Relaxed structures: Fm-3m ZrB12(111) on R-3m Ba2PCl(0001)

3 cells of ZrB12(111) on 4 of Ba2PCl(0001), with [11-2] along [11-20]; the film is strained by +2.7% and +2.7% in the plane and −0.3% along its normal. The learned potential PET-MAD placed the film on the substrate, for up to three pairs of terminations. DFT then relaxed up to 6 Å on each side of the interface, with the rest of the substrate held and the rest of the film rigid, and the same atoms of each slab alone.

The interface (108 B, 24 Ba, 12 Cl, 12 P and 9 Zr atoms), relaxed in r2SCAN+rVV10:
165
Lattice="-4.6446 8.0446 0 -4.6446 -8.0446 0 0 0 48" pbc="T T F"
Cl -4.577 -2.722 6.848
Cl -2.254 1.3 6.848
Ba -6.854 -4.092 8.564
Ba -4.532 -0.069 8.564
Ba -2.426 -3.965 8.715
Ba -0.104 0.057 8.715
P -6.978 -1.339 10.278
P -4.656 2.683 10.278
P -4.64 -5.369 10.393
P -2.317 -1.347 10.393
Ba -4.689 -2.659 12.022
Ba -6.925 1.31 11.992
Ba -2.367 1.364 12.022
Ba -4.603 5.333 11.992
Cl -2.322 -4.022 14.092
Cl -4.645 0 14.092
Cl 0 0 14.092
Cl -2.322 4.022 14.092
Ba -4.645 -5.363 16.128
Ba -6.967 -1.341 16.128
Ba -2.322 -1.341 16.128
Ba -4.645 2.682 16.128
P -4.645 -2.682 17.813
P -6.967 1.341 17.813
P -2.322 1.341 17.813
P -4.645 5.363 17.813
Ba -2.322 -4.022 19.498
Ba -4.645 0 19.498
Ba 0 0 19.498
Ba -2.322 4.022 19.498
Cl -4.645 -5.363 21.534
Cl -6.967 -1.341 21.534
Cl -2.322 -1.341 21.534
Cl -4.645 2.682 21.534
Ba -4.617 -2.724 23.549
Ba -2.321 1.281 23.549
Ba -4.662 5.358 23.617
Ba -7.004 1.333 23.651
P -2.304 3.967 25.135
P -4.678 -0.074 25.188
P -2.309 -3.998 25.346
P -0.05 -0.015 25.331
Ba -6.948 -1.522 26.997
Ba -4.506 2.555 26.96
Ba -4.699 -5.291 27.068
Ba -2.455 -1.285 27.109
Cl -6.876 1.197 28.316
Cl -4.752 5.226 28.359
B -5.416 -6.184 29.917
B -6.955 -3.517 29.915
B -3.909 -3.494 29.911
B -5.4 -2.633 29.862
B -2.335 2.788 29.878
B -3.699 5.515 29.945
B -3.93 -5.277 30.033
B -5.325 -0.962 29.997
B -0.704 0.176 29.977
B -3.822 1.968 29.999
B -7.043 2.067 29.988
B -2.472 -2.644 30.066
B -2.362 -0.943 30.335
B -3.933 -0.014 30.288
B -8.612 -0.719 30.379
B -5.29 2.717 30.408
B -7.02 -0.065 30.825
B -5.542 4.423 30.873
B -5.931 -5.27 31.378
B -4.396 -4.344 31.44
B -5.924 -3.481 31.396
B -5.502 -0.057 31.432
B -1.61 -2.272 31.468
B -0.979 -0.664 31.472
B -4.41 1.291 31.474
B -6.221 1.585 31.45
B -4.471 5.966 31.452
Zr -4.043 -6.771 32.15
Zr -4.025 -1.967 32.179
Zr -3.547 3.656 32.163
B -3.406 -4.368 32.811
B -6.413 -2.651 32.792
B -8.016 -1.831 32.794
B -6.453 -0.85 32.764
B -1.727 0.153 32.815
B -3.33 1.065 32.816
B -1.768 1.945 32.792
B -6.543 2.678 32.793
B -6.456 4.527 32.769
B -5.387 -6.165 34.251
B -3.888 -5.307 34.25
B -6.957 -3.529 34.255
B -3.893 -3.489 34.257
B -5.386 -2.619 34.255
B -2.321 -2.574 34.254
B -8.538 -0.807 34.257
B -5.387 -0.802 34.251
B -2.312 -0.848 34.255
B -6.965 0.107 34.254
B -3.888 0.056 34.25
B -0.741 0.062 34.255
B -6.957 1.834 34.255
B -3.893 1.875 34.257
B -5.386 2.744 34.255
B -2.321 2.789 34.254
B -5.387 4.561 34.251
B -3.888 5.419 34.25
B -2.84 -3.487 35.705
B -7.483 -2.616 35.7
B -5.917 -1.708 35.7
B -7.484 -0.805 35.705
B -2.838 0.066 35.7
B -1.273 0.974 35.7
B -2.84 1.877 35.705
B -7.483 2.748 35.7
B -5.917 3.655 35.7
Zr -5.414 -4.391 36.382
Zr -5.414 0.972 36.382
Zr -5.414 6.335 36.382
B -3.345 -0.807 37.049
B -7.99 1.875 37.049
B -3.345 4.556 37.049
B -4.91 -7.072 37.05
B -3.345 -2.613 37.054
B -4.91 -1.709 37.05
B -7.99 0.068 37.054
B -3.345 2.75 37.054
B -4.91 3.654 37.05
B -5.443 -6.173 38.504
B -3.864 -5.261 38.499
B -6.941 -3.485 38.497
B -3.865 -3.528 38.499
B -5.441 -2.618 38.497
B -2.3 -2.627 38.504
B -8.51 -0.847 38.499
B -5.443 -0.81 38.504
B -2.296 -0.804 38.497
B -6.944 0.055 38.504
B -3.864 0.102 38.499
B -0.797 0.064 38.497
B -3.865 1.835 38.499
B -6.941 1.878 38.497
B -5.441 2.746 38.497
B -2.3 2.737 38.504
B -5.443 4.554 38.504
B -3.864 5.465 38.499
B -4.374 -6.191 39.967
B -4.373 -2.591 39.961
B -2.85 -1.708 39.965
B -4.374 -0.828 39.967
B -9.018 0.091 39.961
B -7.495 0.974 39.965
B -4.373 2.772 39.961
B -2.85 3.655 39.965
B -4.374 4.535 39.967
Zr -6.968 -1.717 40.373
Zr -2.324 0.964 40.373
Zr -6.968 3.646 40.373
B -4.953 -5.191 41.154
B -6.342 -4.383 41.154
B -4.947 -3.586 41.154
B -1.697 -1.702 41.154
B -4.953 0.172 41.154
B -6.342 0.98 41.154
B -4.947 1.777 41.154
B -4.953 5.535 41.154
B -4.947 7.141 41.154

The strained slab of Fm-3m ZrB12(111) alone (108 B and 9 Zr atoms), relaxed in r2SCAN+rVV10:
117
Lattice="-4.6446 8.0446 0 -4.6446 -8.0446 0 0 0 25.6" pbc="T T F"
B -5.521 -6.222 7.235
B -6.821 -3.369 7.219
B -2.495 -2.462 7.201
B -7.754 -1.973 7.186
B -2.439 -0.799 7.174
B -8.667 -0.669 7.202
B -3.881 0.103 7.229
B -0.839 0.137 7.181
B -5.689 2.643 7.208
B -6.444 4.143 7.184
B -3.772 -3.731 7.271
B -6.942 -0.175 7.282
B -4.125 2.025 7.586
B -2.43 3.014 7.596
B -4.022 -5.5 7.653
B -5.125 -2.72 7.706
B -5.242 -0.844 7.667
B -7.101 1.501 7.691
B -1.295 -0.911 8.631
B -5.901 5.276 8.584
B -4.372 6.158 8.585
B -5.732 -5.429 8.773
B -4.439 -4.185 8.838
B -6.151 -3.73 8.803
B -6.189 0.172 8.834
B -4.462 0.663 8.771
B -5.724 1.883 8.796
Zr -3.587 -1.774 9.482
Zr -8.712 0.628 9.453
Zr -3.995 3.737 9.577
B -3.34 -4.374 10.138
B -6.548 -2.712 10.136
B -8.105 -1.818 10.085
B -6.574 -0.878 10.136
B -1.784 -0.085 10.085
B -3.355 0.815 10.108
B -1.776 1.727 10.107
B -6.405 2.738 10.134
B -6.413 4.535 10.084
B -5.412 -6.246 11.566
B -3.913 -5.388 11.565
B -6.981 -3.61 11.57
B -3.918 -3.57 11.572
B -5.411 -2.701 11.57
B -2.345 -2.655 11.569
B -8.563 -0.888 11.572
B -5.412 -0.883 11.566
B -2.337 -0.929 11.57
B -6.99 0.026 11.569
B -3.913 -0.025 11.565
B -0.766 -0.019 11.57
B -6.981 1.753 11.57
B -3.918 1.793 11.572
B -5.411 2.662 11.57
B -2.345 2.708 11.569
B -5.412 4.48 11.566
B -3.913 5.338 11.565
B -2.864 -3.568 13.019
B -7.508 -2.697 13.015
B -5.942 -1.789 13.015
B -7.509 -0.886 13.019
B -2.863 -0.015 13.015
B -1.298 0.893 13.015
B -2.864 1.795 13.019
B -7.508 2.666 13.015
B -5.942 3.574 13.015
Zr -5.439 -4.472 13.697
Zr -5.439 0.891 13.697
Zr -5.439 6.254 13.697
B -4.934 -7.153 14.365
B -3.37 -2.695 14.369
B -4.934 -1.79 14.365
B -3.37 -0.888 14.364
B -8.014 -0.013 14.369
B -8.014 1.794 14.364
B -3.37 2.668 14.369
B -4.934 3.573 14.365
B -3.37 4.475 14.364
B -5.468 -6.254 15.819
B -3.889 -5.342 15.814
B -6.965 -3.566 15.812
B -3.89 -3.609 15.814
B -5.466 -2.699 15.812
B -2.324 -2.708 15.819
B -8.534 -0.928 15.814
B -5.468 -0.891 15.819
B -2.321 -0.885 15.812
B -6.969 -0.026 15.819
B -3.889 0.021 15.814
B -0.821 -0.017 15.812
B -6.965 1.797 15.812
B -3.89 1.754 15.814
B -5.466 2.664 15.812
B -2.324 2.655 15.819
B -5.468 4.472 15.819
B -3.889 5.384 15.814
B -4.399 -6.272 17.282
B -4.398 -2.672 17.276
B -2.875 -1.789 17.28
B -4.399 -0.909 17.282
B -9.043 0.01 17.276
B -7.519 0.892 17.28
B -4.398 2.691 17.276
B -2.875 3.574 17.28
B -4.399 4.454 17.282
Zr -6.993 -1.799 17.688
Zr -2.349 0.883 17.688
Zr -6.993 3.565 17.688
B -4.978 -5.272 18.469
B -6.367 -4.464 18.469
B -4.971 -3.667 18.469
B -1.722 -1.783 18.469
B -4.978 0.091 18.469
B -6.367 0.899 18.469
B -4.971 1.696 18.469
B -4.978 5.454 18.469
B -4.971 7.059 18.469

The interface (108 B, 24 Ba, 12 Cl, 12 P and 9 Zr atoms), relaxed in r2SCAN+rVV10:
165
Lattice="-4.6446 8.0446 0 -4.6446 -8.0446 0 0 0 48" pbc="T T F"
Cl -4.577 -2.722 6.672
Cl -2.254 1.3 6.672
Ba -6.854 -4.092 8.389
Ba -4.532 -0.069 8.389
Ba -2.426 -3.965 8.54
Ba -0.104 0.057 8.54
P -6.978 -1.339 10.102
P -4.656 2.683 10.102
P -4.64 -5.369 10.218
P -2.317 -1.347 10.218
Ba -4.689 -2.659 11.847
Ba -6.925 1.31 11.817
Ba -2.367 1.364 11.847
Ba -4.603 5.333 11.817
Cl -2.322 -4.022 13.916
Cl -4.645 0 13.916
Cl 0 0 13.916
Cl -2.322 4.022 13.916
Ba -4.645 -5.363 15.953
Ba -6.967 -1.341 15.953
Ba -2.322 -1.341 15.953
Ba -4.645 2.682 15.953
P -4.645 -2.682 17.637
P -6.967 1.341 17.637
P -2.322 1.341 17.637
P -4.645 5.363 17.637
Ba -2.322 -4.022 19.322
Ba -4.645 0 19.322
Ba 0 0 19.322
Ba -2.322 4.022 19.322
Cl -4.645 -5.363 21.359
Cl -6.967 -1.341 21.359
Cl -2.322 -1.341 21.359
Cl -4.645 2.682 21.359
Ba -4.652 -2.681 23.377
Ba -7.01 1.355 23.427
Ba -2.34 1.354 23.378
Ba -4.663 5.384 23.439
P -4.67 -0.004 25.018
P -6.952 -4.013 25.064
P -2.336 -4.003 25.103
P -0.08 0.038 25.135
Ba -4.652 -5.294 26.818
Ba -7.017 -1.312 26.801
Ba -2.438 -1.31 26.775
Ba -4.591 2.637 26.776
Cl -6.933 1.429 28.283
Cl -4.806 5.327 28.367
B -3.896 -3.302 29.953
B -6.896 -1.69 29.988
B -3.86 0.179 30.11
B -2.437 0.926 30.09
B -3.826 1.801 30.146
B -3.707 5.548 30.069
B -4.001 -4.872 30.236
B -2.517 -4.059 30.23
B -8.173 -0.781 30.28
Zr -6.336 0.835 30.811
Zr -6.373 -4.116 30.873
Zr -2.088 -1.639 30.881
B -4.454 -6.042 31.295
B -8.939 0.236 31.296
B -1.266 0.979 31.282
B -4.434 2.85 31.287
B -5.924 3.819 31.294
B -4.34 4.637 31.313
B -4.416 -2.509 31.375
B -5.962 -1.65 31.4
B -4.431 -0.749 31.388
B -7.948 1.913 32.692
B -1.8 1.999 32.707
B -6.449 2.796 32.705
B -3.321 2.864 32.721
B -4.964 5.564 32.711
B -4.948 7.316 32.712
B -4.874 -5.169 32.821
B -4.913 -3.438 32.828
B -6.51 -2.534 32.835
B -3.34 -2.531 32.818
B -6.482 -0.73 32.845
B -3.338 -0.7 32.823
B -7.968 0.128 32.818
B -4.892 0.201 32.836
B -1.849 0.185 32.798
B -4.881 1.93 32.798
B -6.501 4.628 32.817
B -3.367 4.67 32.813
B -5.457 -6.098 34.225
B -0.767 0.146 34.218
B -8.512 1.096 34.216
B -5.465 2.857 34.215
B -3.872 3.709 34.218
B -5.401 4.669 34.22
B -5.438 -2.518 34.255
B -3.873 -1.624 34.252
B -5.426 -0.72 34.264
Zr -3.368 -4.299 34.901
Zr -8.013 -1.618 34.901
Zr -3.368 1.064 34.901
B -5.939 -5.203 35.582
B -5.945 -3.393 35.577
B -2.864 -1.62 35.578
B -1.3 -0.712 35.577
B -5.939 0.161 35.582
B -7.509 1.062 35.578
B -5.945 1.97 35.577
B -2.864 3.743 35.578
B -5.939 5.524 35.582
B -4.888 -5.21 37.028
B -4.889 -3.392 37.024
B -6.467 -2.483 37.027
B -3.39 -2.534 37.024
B -6.459 -0.756 37.028
B -3.396 -0.715 37.031
B -8.035 0.148 37.024
B -4.888 0.154 37.028
B -1.823 0.199 37.027
B -1.814 1.925 37.028
B -8.04 1.966 37.031
B -4.889 1.971 37.024
B -3.39 2.829 37.024
B -6.467 2.88 37.027
B -6.459 4.607 37.028
B -3.396 4.648 37.031
B -4.888 5.517 37.028
B -4.889 7.335 37.024
B -5.429 -4.281 38.467
B -6.995 -3.387 38.501
B -2.348 -2.51 38.468
B -2.35 -0.706 38.501
B -6.992 0.172 38.468
B -5.429 1.082 38.467
B -6.995 1.976 38.501
B -2.348 2.854 38.468
B -5.429 6.445 38.467
Zr -4.857 -7.066 39.06
Zr -4.857 -1.703 39.06
Zr -4.857 3.66 39.06
B -4.405 -4.265 39.815
B -2.873 -3.394 39.814
B -7.517 -0.712 39.814
B -4.405 1.098 39.815
B -2.873 1.97 39.814
B -4.405 6.461 39.815
B -7.517 -2.505 39.901
B -2.872 0.176 39.901
B -7.517 2.858 39.901
B -4.786 -5.406 41.109
B -6.338 -0.934 41.111
B -4.786 -0.043 41.109
B -1.693 1.747 41.111
B -6.338 4.429 41.111
B -4.786 5.32 41.109
B -4.85 -3.434 41.338
B -6.348 -2.627 41.314
B -3.365 -2.589 41.344
B -3.321 -0.888 41.321
B -8.01 0.092 41.344
B -1.704 0.055 41.314
B -7.965 1.794 41.321
B -4.85 1.929 41.338
B -6.348 2.736 41.314
B -3.365 2.774 41.344
B -3.321 4.476 41.321
B -4.85 7.292 41.338

The strained slab of Fm-3m ZrB12(111) alone (108 B and 9 Zr atoms), relaxed in r2SCAN+rVV10:
117
Lattice="-4.6446 8.0446 0 -4.6446 -8.0446 0 0 0 25.6" pbc="T T F"
B -6.934 -1.599 7.141
B -2.495 -4.104 7.245
B -3.893 -3.357 7.154
B -3.896 0.154 7.156
B -3.928 -4.948 7.26
B -8.285 -0.771 7.263
B -2.504 0.915 7.252
B -3.945 1.743 7.263
B -3.632 5.605 7.264
Zr -2.1 -1.609 7.947
Zr -6.317 -4.064 7.954
Zr -6.321 0.835 7.95
B -4.465 -6.042 8.374
B -8.985 0.228 8.378
B -1.289 1.015 8.37
B -4.477 2.833 8.383
B -5.932 3.84 8.371
B -4.335 4.609 8.379
B -4.409 -2.478 8.488
B -5.922 -1.606 8.488
B -4.409 -0.73 8.488
B -7.962 1.925 9.769
B -1.799 2.035 9.776
B -6.435 2.801 9.764
B -3.32 2.909 9.78
B -4.967 5.562 9.783
B -4.965 7.319 9.786
B -4.863 -5.157 9.914
B -4.899 -3.424 9.93
B -6.495 -2.51 9.919
B -3.332 -2.52 9.921
B -6.496 -0.702 9.92
B -3.331 -0.689 9.916
B -8.001 0.136 9.898
B -4.899 0.212 9.931
B -1.854 0.21 9.901
B -4.864 1.945 9.916
B -6.5 4.628 9.905
B -3.358 4.699 9.897
B -5.476 -6.085 11.308
B -5.438 -2.499 11.349
B -3.875 -1.603 11.344
B -0.759 0.152 11.304
B -8.518 1.114 11.3
B -5.478 2.879 11.302
B -3.874 3.725 11.302
B -5.4 4.687 11.307
B -5.437 -0.705 11.353
Zr -3.373 -4.283 11.991
Zr -8.018 -1.602 11.991
Zr -3.373 1.08 11.991
B -5.945 -5.187 12.672
B -5.95 -3.377 12.667
B -2.869 -1.604 12.667
B -1.306 -0.696 12.667
B -5.945 0.177 12.672
B -7.514 1.078 12.667
B -5.95 1.986 12.667
B -2.869 3.76 12.667
B -5.945 5.54 12.672
B -4.893 -5.194 14.117
B -4.895 -3.376 14.113
B -6.473 -2.467 14.117
B -3.396 -2.518 14.113
B -6.464 -0.74 14.118
B -3.401 -0.699 14.12
B -8.04 0.164 14.113
B -4.893 0.17 14.117
B -1.828 0.215 14.117
B -1.82 1.941 14.118
B -8.046 1.982 14.12
B -4.895 1.987 14.113
B -3.396 2.845 14.113
B -6.473 2.896 14.117
B -6.464 4.623 14.118
B -3.401 4.663 14.12
B -4.893 5.533 14.117
B -4.895 7.351 14.113
B -5.435 -4.265 15.556
B -7 -3.371 15.59
B -2.353 -2.494 15.557
B -2.355 -0.69 15.59
B -6.997 0.188 15.557
B -5.435 1.098 15.556
B -7 1.992 15.59
B -2.353 2.87 15.557
B -5.435 6.461 15.556
Zr -4.862 -7.051 16.15
Zr -4.862 -1.687 16.15
Zr -4.862 3.676 16.15
B -4.41 -4.249 16.904
B -2.878 -3.378 16.904
B -7.522 -0.696 16.904
B -4.41 1.114 16.904
B -2.878 1.985 16.904
B -4.41 6.477 16.904
B -7.522 -2.489 16.99
B -2.878 0.192 16.99
B -7.522 2.874 16.99
B -4.791 -5.39 18.198
B -6.343 -0.918 18.201
B -4.791 -0.027 18.198
B -1.698 1.763 18.201
B -6.343 4.445 18.201
B -4.791 5.336 18.198
B -4.856 -3.418 18.427
B -6.354 -2.611 18.404
B -3.37 -2.573 18.433
B -3.326 -0.872 18.41
B -8.015 0.108 18.433
B -1.709 0.071 18.404
B -7.971 1.81 18.41
B -4.856 1.945 18.427
B -6.354 2.752 18.404
B -3.37 2.79 18.433
B -3.326 4.492 18.41
B -4.856 7.308 18.427
